Relaxed structures from a DFT study of these cases:
- a 2-atom Pd cluster on Si(111), with one CH3 on each top Si atom
- a single Pd adatom on Si(111), with one CH3 on each top Si atom
- a 3-atom Pd cluster on Si(111), with one CH3 on each top Si atom
- a 4-atom Pd cluster on Si(111), with one CH3 on each top Si atom
- a 5-atom Pd cluster on Si(111), with one CH3 on each top Si atom
- a 6-atom Pd cluster on Si(111), with one CH3 on each top Si atom

They can include metastable forms and reference structures, such as a clean host or a free molecule. Learned potentials proposed many of the starting structures, and made any amorphous part.

A slab (C9H36Pd3Si54), relaxed in PBEsol with the first 27 atoms held:
102
Lattice="11.531 0 0 -5.7655 9.9861 0 0 0 29.4" pbc="T T F"
H 1.919 1.111 2
H 5.762 1.111 2
H 9.606 1.111 2
H -0.003 4.44 2
H 3.841 4.44 2
H 7.684 4.44 2
H -1.925 7.769 2
H 1.919 7.769 2
H 5.762 7.769 2
Si 1.919 1.111 3.496
Si 5.762 1.111 3.496
Si 9.606 1.111 3.496
Si -0.003 4.44 3.496
Si 3.841 4.44 3.496
Si 7.684 4.44 3.496
Si -1.925 7.769 3.496
Si 1.919 7.769 3.496
Si 5.762 7.769 3.496
Si 3.841 0.002 4.28
Si 7.684 0.002 4.28
Si 11.528 0.002 4.28
Si 1.919 3.33 4.28
Si 5.762 3.33 4.28
Si 9.606 3.33 4.28
Si -0.003 6.659 4.28
Si 3.841 6.659 4.28
Si 7.684 6.659 4.28
Si -0.007 0.011 6.629
Si 3.839 0.009 6.628
Si 1.91 3.336 6.633
Si 5.757 3.323 6.629
Si 9.602 3.333 6.623
Si -0.002 6.66 6.622
Si 3.839 6.654 6.628
Si 7.678 6.667 6.614
Si 1.923 9.983 6.622
Si -0.011 2.23 7.423
Si 3.828 2.226 7.426
Si 7.685 2.215 7.399
Si 5.767 5.546 7.395
Si -1.934 5.558 7.382
Si 1.914 5.552 7.424
Si -3.85 8.882 7.399
Si -0.002 8.879 7.396
Si 3.843 8.873 7.405
Si 7.715 2.205 9.743
Si 5.781 5.546 9.738
Si -1.944 5.563 9.719
Si -3.841 8.873 9.743
Si 0.021 8.855 9.738
Si -0.005 2.24 9.778
Si 3.91 2.18 9.781
Si 1.907 5.542 9.781
Si 3.852 8.867 9.751
Si 1.912 1.11 10.525
Si 5.824 1.07 10.545
Si 9.623 1.096 10.549
Si 3.852 4.445 10.516
Si 7.696 4.421 10.527
Si -1.915 7.775 10.528
Si 5.773 7.758 10.539
Si -0.043 4.47 10.556
Si 1.933 7.761 10.552
Pd 2.942 2.75 12.095
C 5.839 1.047 12.448
C 7.792 4.367 12.428
C -0.235 4.618 12.447
C 4.099 4.597 12.449
C 5.743 7.723 12.443
C -1.915 7.804 12.432
C 1.821 0.86 12.469
C 9.594 1.06 12.455
C 1.89 7.814 12.459
H 5.186 4.625 12.598
H 0.752 0.845 12.72
H 8.659 3.761 12.733
H -1.192 5.073 12.733
H 3.652 5.551 12.748
H -3.481 9.868 12.655
H 10.158 0.196 12.838
H 6.528 0.279 12.833
H 4.827 0.843 12.844
H 8.56 0.983 12.827
H 6.146 2.026 12.848
H 6.425 6.952 12.833
H -1.162 7.113 12.838
H -2.899 7.513 12.835
H 4.731 7.491 12.809
H 0.851 7.83 12.822
H 2.398 8.714 12.837
H -1.675 8.813 12.804
H 10.037 1.971 12.889
H -0.244 3.565 12.911
H 6.902 3.902 12.878
H 0.585 5.288 12.87
H 7.91 5.373 12.862
H 2.377 6.935 12.909
H 6.046 8.692 12.868
H 2.245 1.473 13.445
H 3.786 3.925 13.458
Pd 1.309 3.815 13.877
Pd 3.383 2.513 14.646

A slab (C9H36Pd3Si54), relaxed in rev-vdW-DF2 with the first 27 atoms held:
102
Lattice="11.531 0 0 -5.7655 9.9861 0 0 0 29.4" pbc="T T F"
H 1.919 1.111 2
H 5.762 1.111 2
H 9.606 1.111 2
H -0.003 4.44 2
H 3.841 4.44 2
H 7.684 4.44 2
H -1.925 7.769 2
H 1.919 7.769 2
H 5.762 7.769 2
Si 1.919 1.111 3.496
Si 5.762 1.111 3.496
Si 9.606 1.111 3.496
Si -0.003 4.44 3.496
Si 3.841 4.44 3.496
Si 7.684 4.44 3.496
Si -1.925 7.769 3.496
Si 1.919 7.769 3.496
Si 5.762 7.769 3.496
Si 3.841 0.002 4.28
Si 7.684 0.002 4.28
Si 11.528 0.002 4.28
Si 1.919 3.33 4.28
Si 5.762 3.33 4.28
Si 9.606 3.33 4.28
Si -0.003 6.659 4.28
Si 3.841 6.659 4.28
Si 7.684 6.659 4.28
Si 3.838 0.009 6.64
Si 11.524 0.009 6.64
Si 1.912 3.335 6.644
Si 5.758 3.324 6.639
Si 9.603 3.332 6.634
Si -0.002 6.659 6.633
Si 3.84 6.656 6.639
Si 7.68 6.667 6.625
Si 1.921 9.983 6.633
Si -0.009 2.228 7.443
Si 3.83 2.226 7.449
Si 7.685 2.214 7.42
Si 5.769 5.547 7.417
Si -1.933 5.557 7.405
Si 1.916 5.552 7.444
Si -3.851 8.882 7.424
Si -0.003 8.877 7.418
Si 3.842 8.875 7.43
Si -0.006 2.237 9.808
Si 3.9 2.188 9.818
Si 7.71 2.205 9.773
Si 1.911 5.546 9.81
Si 5.783 5.548 9.768
Si -1.941 5.562 9.751
Si -3.843 8.875 9.778
Si 0.015 8.858 9.769
Si 3.849 8.869 9.787
Si 1.911 1.112 10.573
Si 5.816 1.073 10.581
Si 9.619 1.1 10.589
Si 7.698 4.42 10.566
Si -0.036 4.468 10.585
Si 3.855 4.452 10.56
Si -1.918 7.773 10.568
Si 1.927 7.765 10.593
Si 5.77 7.759 10.582
Pd 2.935 2.772 12.171
C 1.794 0.839 12.527
C 5.827 1.035 12.492
C 9.589 1.079 12.507
C 7.797 4.346 12.477
C -0.21 4.609 12.488
C 4.128 4.647 12.506
C 5.732 7.72 12.496
C -1.923 7.79 12.482
C 1.877 7.817 12.511
H 5.215 4.699 12.625
H -3.521 9.842 12.703
H 0.724 0.823 12.759
H 8.664 3.742 12.775
H -1.172 5.04 12.787
H 3.675 5.602 12.786
H 10.126 0.204 12.9
H 6.546 0.297 12.874
H 4.829 0.775 12.88
H 8.557 1.037 12.881
H 6.086 2.019 12.907
H 10.058 1.978 12.931
H -0.172 3.566 12.941
H 6.912 3.871 12.919
H 0.598 5.279 12.897
H 7.909 5.344 12.925
H 6.396 6.937 12.89
H -1.165 7.108 12.888
H -2.901 7.484 12.88
H 4.716 7.508 12.858
H 0.84 7.856 12.871
H 2.401 8.704 12.892
H 6.049 8.678 12.927
H -1.698 8.795 12.865
H 2.343 6.931 12.964
H 2.215 1.438 13.468
H 3.851 3.984 13.482
Pd 1.347 3.816 14.065
Pd 3.483 2.497 14.747

A slab (C9H36Pd4Si54), relaxed in r2SCAN+rVV10 with the first 27 atoms held:
103
Lattice="11.531 0 0 -5.7655 9.9861 0 0 0 29.4" pbc="T T F"
H 1.919 1.111 2
H 5.762 1.111 2
H 9.606 1.111 2
H -0.003 4.44 2
H 3.841 4.44 2
H 7.684 4.44 2
H -1.925 7.769 2
H 1.919 7.769 2
H 5.762 7.769 2
Si 1.919 1.111 3.496
Si 5.762 1.111 3.496
Si 9.606 1.111 3.496
Si -0.003 4.44 3.496
Si 3.841 4.44 3.496
Si 7.684 4.44 3.496
Si -1.925 7.769 3.496
Si 1.919 7.769 3.496
Si 5.762 7.769 3.496
Si 3.841 0.002 4.28
Si 7.684 0.002 4.28
Si 11.528 0.002 4.28
Si 1.919 3.33 4.28
Si 5.762 3.33 4.28
Si 9.606 3.33 4.28
Si -0.003 6.659 4.28
Si 3.841 6.659 4.28
Si 7.684 6.659 4.28
Si 7.675 0.003 6.628
Si -1.922 3.333 6.609
Si 1.926 3.328 6.627
Si 5.756 3.325 6.627
Si 0.002 6.664 6.633
Si 3.84 6.662 6.625
Si 7.678 6.67 6.638
Si -5.763 9.984 6.637
Si -1.936 9.976 6.647
Si -0.006 2.227 7.384
Si 3.839 2.209 7.427
Si 7.693 2.229 7.384
Si -1.927 5.548 7.383
Si 1.924 5.548 7.407
Si 5.757 5.544 7.399
Si -0.008 8.88 7.44
Si 3.832 8.884 7.397
Si -3.854 8.877 7.485
Si -0.014 2.24 9.721
Si 7.711 2.245 9.722
Si -1.921 5.541 9.724
Si 5.756 5.538 9.742
Si 3.827 8.887 9.74
Si 3.833 2.215 9.787
Si 1.932 5.549 9.755
Si 0.01 8.893 9.811
Si -3.869 8.891 9.883
Si 9.615 1.121 10.53
Si 5.805 1.152 10.524
Si 0.004 4.452 10.532
Si 7.684 4.455 10.537
Si -1.914 7.745 10.537
Si 1.88 1.159 10.583
Si 3.845 4.43 10.562
Si 5.706 7.741 10.551
Si 1.932 7.758 10.562
C 9.68 1.143 12.431
C 6.047 1.243 12.404
C 0.043 4.492 12.437
C 7.624 4.47 12.439
C -1.897 7.359 12.429
C 5.429 7.627 12.424
C 1.681 1.355 12.463
C 3.855 4.347 12.467
C 1.968 7.692 12.469
H -1.475 6.366 12.571
H 4.439 7.233 12.645
H 6.837 0.507 12.673
H 0.743 1.829 12.742
H -3.008 7.432 12.652
H 10.528 0.563 12.795
H 6.398 2.211 12.756
H 9.8 2.163 12.801
H 4.39 3.457 12.805
H 0.777 3.787 12.824
H 6.611 4.259 12.785
H 7.902 5.445 12.841
H 0.325 5.482 12.799
H 2.418 6.767 12.836
H -1.209 8.248 12.802
H 1.574 0.296 12.933
H 8.778 0.731 12.883
H 5.048 1.046 12.91
H 2.491 1.974 12.914
H 8.291 3.724 12.875
H -0.926 4.236 12.872
H 2.838 4.282 12.856
H 4.332 5.215 12.92
H 6.15 6.929 12.918
H 0.939 7.734 12.873
H 2.53 8.528 12.891
H 5.432 8.644 12.894
Pd 3.295 0.303 13.728
Pd -4.356 8.417 13.761
Pd -0.071 9.35 13.873
Pd -1.939 7.659 14.572

A slab (C9H36Pd4Si54, net moment 2 μB), relaxed in r2SCAN+rVV10 with the first 27 atoms held:
103
Lattice="11.531 0 0 -5.7655 9.9861 0 0 0 29.4" pbc="T T F"
H 1.919 1.111 2
H 5.762 1.111 2
H 9.606 1.111 2
H -0.003 4.44 2
H 3.841 4.44 2
H 7.684 4.44 2
H -1.925 7.769 2
H 1.919 7.769 2
H 5.762 7.769 2
Si 1.919 1.111 3.496
Si 5.762 1.111 3.496
Si 9.606 1.111 3.496
Si -0.003 4.44 3.496
Si 3.841 4.44 3.496
Si 7.684 4.44 3.496
Si -1.925 7.769 3.496
Si 1.919 7.769 3.496
Si 5.762 7.769 3.496
Si 3.841 0.002 4.28
Si 7.684 0.002 4.28
Si 11.528 0.002 4.28
Si 1.919 3.33 4.28
Si 5.762 3.33 4.28
Si 9.606 3.33 4.28
Si -0.003 6.659 4.28
Si 3.841 6.659 4.28
Si 7.684 6.659 4.28
Si 3.84 0 6.631
Si 1.921 3.332 6.628
Si 5.759 3.33 6.628
Si 9.606 3.326 6.63
Si -3.842 6.657 6.629
Si -0.006 6.658 6.629
Si 3.841 6.675 6.62
Si -5.764 9.984 6.63
Si 1.914 9.983 6.63
Si -0.001 2.215 7.407
Si 3.839 2.219 7.414
Si 7.681 2.215 7.406
Si -1.923 5.544 7.421
Si 1.927 5.559 7.393
Si 5.753 5.557 7.389
Si -3.842 8.872 7.422
Si -0.008 8.873 7.424
Si 3.841 8.891 7.425
Si 1.935 5.563 9.733
Si 5.745 5.562 9.727
Si 0.005 2.215 9.754
Si 3.839 2.22 9.765
Si 7.674 2.213 9.752
Si -1.925 5.532 9.777
Si -3.842 8.871 9.779
Si -0.008 8.871 9.781
Si 3.841 8.895 9.784
Si 0.032 4.438 10.51
Si 3.841 4.443 10.542
Si 7.647 4.439 10.504
Si 1.921 1.106 10.56
Si 5.756 1.107 10.561
Si 9.606 1.138 10.57
Si -1.927 7.745 10.576
Si 1.923 7.771 10.561
Si 5.76 7.768 10.558
C 0.19 4.428 12.393
C 7.524 4.426 12.393
C 3.848 4.451 12.449
C 1.918 1.087 12.465
C 5.746 1.106 12.468
C 9.604 1.22 12.492
C -1.935 7.675 12.498
C 1.936 7.795 12.466
C 5.753 7.764 12.465
H 6.907 3.593 12.737
H 1.212 4.22 12.707
H 1.283 0.284 12.844
H 9.16 2.197 12.784
H 3.284 3.604 12.844
H 4.864 4.383 12.836
H -0.104 5.392 12.831
H 3.397 5.364 12.841
H 7.095 5.355 12.774
H -2.561 6.807 12.807
H 1.547 8.743 12.841
H 5.172 0.261 12.853
H 8.999 0.429 12.936
H 2.925 0.928 12.855
H 6.757 1.036 12.873
H 10.623 1.141 12.883
H 1.546 2.029 12.872
H 5.295 2.02 12.859
H -0.474 3.677 12.857
H 8.512 4.313 12.86
H 1.326 6.993 12.885
H 5.122 6.962 12.852
H -0.908 7.559 12.868
H 6.756 7.624 12.871
H 2.95 7.676 12.852
H -2.363 8.572 12.946
H 5.364 8.709 12.85
Pd -1.694 3.076 14.539
Pd -1.703 5.913 14.458
Pd 7.933 4.518 15.544
Pd -1.311 4.553 16.558

A slab (C9H36Pd4Si54), relaxed in r2SCAN+rVV10 with the first 27 atoms held:
103
Lattice="11.531 0 0 -5.7655 9.9861 0 0 0 29.4" pbc="T T F"
H 1.919 1.111 2
H 5.762 1.111 2
H 9.606 1.111 2
H -0.003 4.44 2
H 3.841 4.44 2
H 7.684 4.44 2
H -1.925 7.769 2
H 1.919 7.769 2
H 5.762 7.769 2
Si 1.919 1.111 3.496
Si 5.762 1.111 3.496
Si 9.606 1.111 3.496
Si -0.003 4.44 3.496
Si 3.841 4.44 3.496
Si 7.684 4.44 3.496
Si -1.925 7.769 3.496
Si 1.919 7.769 3.496
Si 5.762 7.769 3.496
Si 3.841 0.002 4.28
Si 7.684 0.002 4.28
Si 11.528 0.002 4.28
Si 1.919 3.33 4.28
Si 5.762 3.33 4.28
Si 9.606 3.33 4.28
Si -0.003 6.659 4.28
Si 3.841 6.659 4.28
Si 7.684 6.659 4.28
Si 0.124 0.021 6.621
Si 7.65 0.006 6.597
Si 1.993 3.292 6.648
Si 5.764 3.33 6.609
Si -3.814 6.647 6.633
Si 0.028 6.617 6.631
Si 3.903 6.569 6.612
Si -1.881 9.934 6.65
Si -1.898 3.334 6.652
Si 3.89 8.893 7.079
Si 3.898 2.161 7.439
Si 7.663 2.226 7.373
Si 1.934 5.492 7.443
Si 5.824 5.524 7.437
Si -1.903 5.553 7.437
Si 0.071 2.258 7.463
Si -3.796 8.838 7.463
Si 0.034 8.814 7.469
Pd 10.203 0.609 8.62
Pd 2.868 7.523 8.67
Si 7.39 2.306 9.715
Si 3.91 2.141 9.79
Si 5.799 5.499 9.794
Si -1.879 5.57 9.801
Si -3.785 8.81 9.831
Si 0.268 2.186 9.923
Pd 9.593 3.081 9.9
Si 1.986 5.46 9.858
Si 0.018 8.754 9.863
Pd 7.877 0.015 10.075
Si 4.104 8.769 10.381
Si 3.908 4.344 10.599
Si 2.08 1.014 10.671
Si 5.709 1.015 10.713
Si 0.077 4.445 10.672
Si 7.689 4.461 10.654
Si -1.886 7.723 10.66
Si 5.993 7.592 10.808
Si 1.906 7.619 10.912
Si 9.959 0.993 11.118
C 3.939 4.368 12.502
C 2.066 1.04 12.57
C 5.711 1.082 12.613
C 7.677 4.373 12.552
C 0.053 4.481 12.574
C -1.854 7.704 12.559
C 6.119 7.544 12.706
C 1.878 7.559 12.813
H 1.371 0.288 12.948
H 1.73 2.015 12.928
H 7.205 3.445 12.88
H 3.273 3.611 12.918
H 4.944 4.181 12.882
H 8.703 4.374 12.926
H 3.614 5.342 12.871
H -2.358 6.819 12.949
H -0.824 7.692 12.918
H 5.221 0.197 13.025
H 3.051 0.842 12.992
H 6.741 1.088 12.974
C 9.816 1.228 13.002
H 5.2 1.964 12.998
H -0.516 3.632 12.952
H 1.067 4.418 12.975
H 7.144 5.205 13.008
H -0.407 5.393 12.956
H -2.349 8.585 12.969
H 5.437 6.792 13.107
H 7.119 7.343 13.085
H 5.798 8.516 13.088
H 1.245 6.773 13.221
H 2.893 7.424 13.191
H 1.523 8.528 13.174
H 9.213 2.1 13.257
H 9.343 0.341 13.429
H -0.731 1.347 13.458

A slab (C9H36Pd4Si54, net moment 2 μB), relaxed in r2SCAN+rVV10 with the first 27 atoms held:
103
Lattice="11.531 0 0 -5.7655 9.9861 0 0 0 29.4" pbc="T T F"
H 1.919 1.111 2
H 5.762 1.111 2
H 9.606 1.111 2
H -0.003 4.44 2
H 3.841 4.44 2
H 7.684 4.44 2
H -1.925 7.769 2
H 1.919 7.769 2
H 5.762 7.769 2
Si 1.919 1.111 3.496
Si 5.762 1.111 3.496
Si 9.606 1.111 3.496
Si -0.003 4.44 3.496
Si 3.841 4.44 3.496
Si 7.684 4.44 3.496
Si -1.925 7.769 3.496
Si 1.919 7.769 3.496
Si 5.762 7.769 3.496
Si 3.841 0.002 4.28
Si 7.684 0.002 4.28
Si 11.528 0.002 4.28
Si 1.919 3.33 4.28
Si 5.762 3.33 4.28
Si 9.606 3.33 4.28
Si -0.003 6.659 4.28
Si 3.841 6.659 4.28
Si 7.684 6.659 4.28
Si 3.837 0.002 6.633
Si 7.679 0.001 6.632
Si 1.916 3.33 6.632
Si 5.758 3.332 6.633
Si 9.603 3.331 6.634
Si -3.846 6.66 6.633
Si -0.008 6.66 6.633
Si 3.839 6.669 6.627
Si 5.76 9.984 6.631
Si -0.008 2.217 7.42
Si 3.835 2.223 7.427
Si 7.678 2.221 7.423
Si -1.93 5.55 7.437
Si 1.919 5.556 7.411
Si 5.754 5.557 7.415
Si -3.851 8.879 7.429
Si -0.01 8.879 7.43
Si 3.833 8.885 7.433
Si -0.005 2.212 9.77
Si 3.836 2.225 9.78
Si 7.676 2.213 9.775
Si -1.927 5.557 9.797
Si 1.93 5.565 9.756
Si 5.748 5.565 9.763
Si -3.848 8.88 9.783
Si -0.011 8.88 9.783
Si 3.834 8.89 9.788
Si 0.015 4.441 10.528
Si 7.66 4.44 10.54
Si 1.915 1.114 10.582
Si 5.751 1.113 10.583
Si 9.598 1.125 10.591
Si 3.835 4.446 10.573
Si -1.932 7.776 10.597
Si 1.909 7.774 10.58
Si 5.755 7.78 10.582
C 0.105 4.375 12.43
C 7.535 4.459 12.445
C 1.912 1.108 12.488
C 5.744 1.102 12.488
C 9.568 1.135 12.497
C 3.835 4.452 12.48
C 1.892 7.746 12.486
C -1.947 7.782 12.5
C 5.729 7.801 12.486
H 0.791 3.592 12.75
H -0.896 4.151 12.834
H 6.504 4.284 12.752
H 0.464 5.355 12.8
H 7.853 5.47 12.772
H 2.479 0.258 12.872
H 6.349 0.28 12.873
H 10.207 0.349 12.903
H 0.896 1.042 12.881
H 4.73 0.98 12.872
H 8.555 0.968 12.867
H 2.365 2.018 12.885
H 6.148 2.032 12.893
H 9.911 2.09 12.905
H 4.41 3.611 12.872
H 8.185 3.685 12.884
H 2.823 4.373 12.878
H 4.275 5.371 12.869
H -1.389 6.935 12.919
H 2.521 6.942 12.871
H 6.363 7.021 12.912
H 0.879 7.594 12.867
H -2.966 7.71 12.888
H 4.715 7.653 12.863
H -1.506 8.699 12.895
H 2.264 8.687 12.895
H 6.088 8.761 12.862
Pd 8.422 4.949 14.699
Pd -0.543 5.206 14.694
Pd -1.617 3.164 15.986
Pd -1.858 5.506 16.832

A slab (C9H36Pd4Si54, net moment 2 μB), relaxed in r2SCAN+rVV10 with the first 27 atoms held:
103
Lattice="11.531 0 0 -5.7655 9.9861 0 0 0 29.4" pbc="T T F"
H 1.919 1.111 2
H 5.762 1.111 2
H 9.606 1.111 2
H -0.003 4.44 2
H 3.841 4.44 2
H 7.684 4.44 2
H -1.925 7.769 2
H 1.919 7.769 2
H 5.762 7.769 2
Si 1.919 1.111 3.496
Si 5.762 1.111 3.496
Si 9.606 1.111 3.496
Si -0.003 4.44 3.496
Si 3.841 4.44 3.496
Si 7.684 4.44 3.496
Si -1.925 7.769 3.496
Si 1.919 7.769 3.496
Si 5.762 7.769 3.496
Si 3.841 0.002 4.28
Si 7.684 0.002 4.28
Si 11.528 0.002 4.28
Si 1.919 3.33 4.28
Si 5.762 3.33 4.28
Si 9.606 3.33 4.28
Si -0.003 6.659 4.28
Si 3.841 6.659 4.28
Si 7.684 6.659 4.28
Si 3.841 0.003 6.629
Si 7.686 0 6.625
Si 11.524 0 6.625
Si -1.926 3.335 6.633
Si 1.918 3.329 6.628
Si 5.76 3.331 6.628
Si -3.843 6.657 6.633
Si -0.007 6.656 6.633
Si 3.84 6.664 6.624
Si -0.006 2.217 7.405
Si 3.84 2.221 7.414
Si 7.683 2.218 7.404
Si -1.925 5.55 7.445
Si 1.922 5.551 7.402
Si 5.76 5.554 7.405
Si -3.85 8.881 7.404
Si 0 8.878 7.406
Si 3.84 8.879 7.418
Si 1.929 5.556 9.748
Si -3.857 8.885 9.75
Si -0.005 2.211 9.752
Si 3.84 2.221 9.765
Si 7.683 2.209 9.75
Si -1.925 5.549 9.815
Si 5.754 5.556 9.752
Si 0.005 8.882 9.754
Si 3.84 8.879 9.771
Si 0.022 4.428 10.53
Si 7.66 4.425 10.532
Si -1.928 7.796 10.534
Si 1.917 1.113 10.555
Si 5.761 1.111 10.555
Si 9.603 1.114 10.56
Si 3.841 4.441 10.554
Si 1.918 7.766 10.56
Si 5.764 7.77 10.559
C 0.154 4.334 12.43
C 7.508 4.375 12.432
C -1.916 7.947 12.435
C 1.905 1.118 12.463
C 5.76 1.098 12.463
C 9.571 1.118 12.463
C 3.85 4.446 12.462
C 1.929 7.74 12.463
C 5.772 7.798 12.463
H 0.842 3.535 12.703
H 6.473 4.168 12.703
H -1.574 8.943 12.716
H 8.562 0.922 12.83
H 0.885 1.089 12.849
H 8.165 3.594 12.846
H -0.854 4.108 12.841
H 0.516 5.292 12.83
H 7.8 5.365 12.835
H 2.588 6.952 12.834
H -1.214 7.189 12.845
H -2.927 7.776 12.831
H 6.113 8.767 12.831
H 6.308 0.238 12.851
H 2.438 0.257 12.866
H 10.227 0.346 12.87
H 4.741 1.049 12.852
H 2.385 2.017 12.854
H 6.224 1.998 12.867
H 9.889 2.078 12.877
H 4.394 3.585 12.853
H 2.837 4.406 12.864
H 4.326 5.348 12.851
H 6.432 7.037 12.884
H 0.934 7.556 12.876
H 4.77 7.628 12.861
H 2.287 8.688 12.868
Pd -0.612 4.761 14.779
Pd 8.301 4.763 14.78
Pd -1.916 7.032 14.772
Pd -1.919 5.525 16.804

A slab (C9H36Pd4Si54, net moment 2 μB), relaxed in r2SCAN+rVV10 with the first 27 atoms held:
103
Lattice="11.531 0 0 -5.7655 9.9861 0 0 0 29.4" pbc="T T F"
H 1.919 1.111 2
H 5.762 1.111 2
H 9.606 1.111 2
H -0.003 4.44 2
H 3.841 4.44 2
H 7.684 4.44 2
H -1.925 7.769 2
H 1.919 7.769 2
H 5.762 7.769 2
Si 1.919 1.111 3.496
Si 5.762 1.111 3.496
Si 9.606 1.111 3.496
Si -0.003 4.44 3.496
Si 3.841 4.44 3.496
Si 7.684 4.44 3.496
Si -1.925 7.769 3.496
Si 1.919 7.769 3.496
Si 5.762 7.769 3.496
Si 3.841 0.002 4.28
Si 7.684 0.002 4.28
Si 11.528 0.002 4.28
Si 1.919 3.33 4.28
Si 5.762 3.33 4.28
Si 9.606 3.33 4.28
Si -0.003 6.659 4.28
Si 3.841 6.659 4.28
Si 7.684 6.659 4.28
Si 3.842 0.004 6.63
Si 7.682 0.003 6.63
Si 11.527 0.002 6.618
Si 1.92 3.331 6.63
Si 5.762 3.33 6.63
Si 9.603 3.331 6.63
Si -0.004 6.659 6.632
Si 3.841 6.656 6.63
Si 7.683 6.657 6.63
Si -0.004 2.217 7.398
Si 3.841 2.222 7.419
Si 7.682 2.222 7.419
Si -1.925 5.55 7.418
Si 1.918 5.55 7.418
Si 5.762 5.548 7.419
Si -3.85 8.881 7.398
Si -0.004 8.878 7.418
Si 3.843 8.88 7.398
Si -0.005 2.209 9.741
Si -3.858 8.886 9.742
Si 3.851 8.884 9.742
Si 3.843 2.222 9.771
Si 7.681 2.224 9.771
Si -1.931 5.549 9.773
Si 1.922 5.546 9.772
Si 5.761 5.547 9.771
Si -0.002 8.884 9.772
Si 1.917 1.113 10.549
Si 9.604 1.111 10.549
Si -0.006 4.422 10.528
Si -1.94 7.781 10.53
Si 1.935 7.777 10.529
Si 5.762 7.769 10.549
Si 5.762 1.113 10.571
Si 3.84 4.439 10.571
Si 7.682 4.441 10.571
C -0.004 4.298 12.435
C -2.05 7.837 12.436
C 2.03 7.84 12.436
C 1.909 1.114 12.455
C 5.756 1.105 12.476
C 9.604 1.102 12.455
C 3.832 4.447 12.476
C 7.688 4.441 12.477
C 5.764 7.773 12.455
H 0.588 3.436 12.745
H -3.094 7.759 12.744
H 2.484 8.781 12.75
H 10.219 0.29 12.846
H 0.897 0.994 12.845
H 8.592 0.975 12.844
H 2.313 2.05 12.848
H -1.032 4.19 12.795
H 0.444 5.229 12.849
H -1.474 6.978 12.849
H 2.629 7 12.803
H 6.377 6.959 12.848
H 4.755 7.645 12.849
H 0.999 7.769 12.845
H 6.159 8.711 12.848
H -1.626 8.778 12.802
H 2.517 0.3 12.853
H 6.345 0.277 12.877
H 4.741 1.002 12.864
H 6.17 2.033 12.873
H 9.996 2.038 12.855
H 4.421 3.618 12.874
H 8.276 3.608 12.867
H 6.675 4.343 12.871
H 2.818 4.359 12.875
H 4.258 5.372 12.868
H 8.117 5.361 12.879
Pd 0.009 5.147 14.829
Pd -1.306 7.41 14.827
Pd 1.313 7.417 14.851
Pd -0.011 6.651 16.866

A slab (C9H36Pd4Si54, net moment 2 μB), relaxed in r2SCAN+rVV10 with the first 27 atoms held:
103
Lattice="11.531 0 0 -5.7655 9.9861 0 0 0 29.4" pbc="T T F"
H 1.919 1.111 2
H 5.762 1.111 2
H 9.606 1.111 2
H -0.003 4.44 2
H 3.841 4.44 2
H 7.684 4.44 2
H -1.925 7.769 2
H 1.919 7.769 2
H 5.762 7.769 2
Si 1.919 1.111 3.496
Si 5.762 1.111 3.496
Si 9.606 1.111 3.496
Si -0.003 4.44 3.496
Si 3.841 4.44 3.496
Si 7.684 4.44 3.496
Si -1.925 7.769 3.496
Si 1.919 7.769 3.496
Si 5.762 7.769 3.496
Si 3.841 0.002 4.28
Si 7.684 0.002 4.28
Si 11.528 0.002 4.28
Si 1.919 3.33 4.28
Si 5.762 3.33 4.28
Si 9.606 3.33 4.28
Si -0.003 6.659 4.28
Si 3.841 6.659 4.28
Si 7.684 6.659 4.28
Si 3.84 0.001 6.63
Si 7.681 0 6.629
Si 1.919 3.329 6.628
Si 5.76 3.331 6.629
Si 9.605 3.329 6.631
Si -3.844 6.659 6.63
Si -0.006 6.659 6.63
Si 3.841 6.667 6.623
Si 5.762 9.983 6.628
Si -0.003 2.215 7.406
Si 3.84 2.22 7.414
Si 7.682 2.219 7.409
Si -1.925 5.547 7.423
Si 1.924 5.553 7.396
Si 5.758 5.555 7.401
Si -3.847 8.877 7.416
Si -0.005 8.877 7.416
Si 3.838 8.883 7.419
Si 1.934 5.561 9.739
Si 5.752 5.559 9.747
Si 0 2.209 9.754
Si 3.84 2.22 9.764
Si 7.681 2.21 9.759
Si -1.924 5.552 9.781
Si -3.845 8.876 9.767
Si -0.007 8.876 9.768
Si 3.839 8.885 9.773
Si 0.021 4.436 10.503
Si 3.841 4.44 10.548
Si 7.667 4.435 10.516
Si 1.922 1.108 10.558
Si 5.759 1.108 10.559
Si 9.605 1.12 10.567
Si -1.925 7.77 10.573
Si 1.916 7.769 10.556
Si 5.761 7.773 10.557
C 0.116 4.372 12.405
C 7.54 4.455 12.422
C 1.923 1.106 12.464
C 5.755 1.099 12.464
C 9.578 1.132 12.473
C 3.844 4.449 12.456
C 1.901 7.741 12.462
C -1.936 7.779 12.476
C 5.739 7.798 12.462
H 0.796 3.584 12.728
H 6.509 4.284 12.727
H 7.861 5.467 12.749
H 4.74 0.98 12.849
H 8.565 0.965 12.844
H 4.418 3.608 12.85
H -0.885 4.156 12.812
H 0.485 5.349 12.774
H 4.286 5.368 12.845
H 2.528 6.935 12.848
H 0.889 7.591 12.845
H 4.725 7.654 12.841
H 6.103 8.756 12.838
H 2.488 0.256 12.852
H 6.356 0.275 12.852
H 10.215 0.345 12.88
H 0.907 1.042 12.859
H 2.377 2.015 12.861
H 6.161 2.027 12.87
H 9.922 2.086 12.881
H 8.187 3.68 12.864
H 2.832 4.372 12.854
H -1.38 6.93 12.897
H 6.369 7.016 12.89
H -2.954 7.709 12.866
H -1.492 8.694 12.872
H 2.276 8.681 12.872
Pd 8.436 4.956 14.665
Pd -0.527 5.24 14.656
Pd -1.577 3.18 15.934
Pd -1.844 5.516 16.797
